Relaxed crystal structures

K3Na3As2 (P21/m), relaxed in r2SCAN+rVV10:
{"group": "P2_1/m", "cell": {"a": 9.141, "b": 5.192, "c": 10.098, "beta": 89.17}, "sites": [["As", "2e", 0.5742, 0.25, 0.2701], ["As", "2e", 0.9182, 0.25, 0.7496], ["Na", "2e", 0.2485, 0.25, 0.2728], ["Na", "2e", 0.2556, 0.25, 0.7363], ["Na", "2e", 0.5657, 0.25, 0.5776], ["K", "2e", 0.5901, 0.25, 0.9096], ["K", "2e", 0.9071, 0.25, 0.4228], ["K", "2e", 0.9192, 0.25, 0.0897]]}

K3Cu3Sb2 (I-43m), relaxed in r2SCAN+rVV10:
{"group": "I-43m", "cell": {"a": 9.675}, "sites": [["K", "12d", 0.25, 0.5, 0], ["Cu", "12e", 0.189, 0, 0], ["Sb", "8c", 0.1868, 0.1868, 0.1868]]}

K3Ba2Sb3 (I-42m), relaxed in r2SCAN+rVV10:
{"group": "I-42m", "cell": {"a": 8.812, "c": 16.74}, "sites": [["Ba", "8i", 0.1902, 0.1902, 0.1093], ["K", "8i", 0.1763, 0.1763, 0.3905], ["K", "4d", 0, 0.5, 0.25], ["Sb", "4c", 0, 0.5, 0], ["Sb", "8i", 0.386, 0.386, 0.2579]]}

K3Sr2As3 (I-42m), relaxed in r2SCAN+rVV10:
{"group": "I-42m", "cell": {"a": 8.132, "c": 15.396}, "sites": [["Sr", "8i", 0.1901, 0.1901, 0.1129], ["K", "8i", 0.176, 0.176, 0.3909], ["K", "4d", 0, 0.5, 0.25], ["As", "4c", 0, 0.5, 0], ["As", "8i", 0.3916, 0.3916, 0.2616]]}

K3Sr2As3 (I4cm), relaxed in r2SCAN+rVV10:
{"group": "I4cm", "cell": {"a": 8.086, "c": 15.817}, "sites": [["Sr", "8c", 0.1906, 0.6906, 0.135], ["K", "8c", 0.176, 0.676, 0.8582], ["K", "4a", 0, 0, 0.975], ["As", "4a", 0, 0, 0.2321], ["As", "8c", 0.3919, 0.8919, 0.0109]]}

K3Na3Sb2 (P21/m), relaxed in r2SCAN+rVV10:
{"group": "P2_1/m", "cell": {"a": 9.622, "b": 5.489, "c": 10.579, "beta": 89.34}, "sites": [["Sb", "2e", 0.5756, 0.25, 0.2683], ["Sb", "2e", 0.9166, 0.25, 0.7491], ["Na", "2e", 0.249, 0.25, 0.272], ["Na", "2e", 0.254, 0.25, 0.7351], ["Na", "2e", 0.5687, 0.25, 0.5795], ["K", "2e", 0.5877, 0.25, 0.9103], ["K", "2e", 0.9087, 0.25, 0.4207], ["K", "2e", 0.9179, 0.25, 0.0894]]}
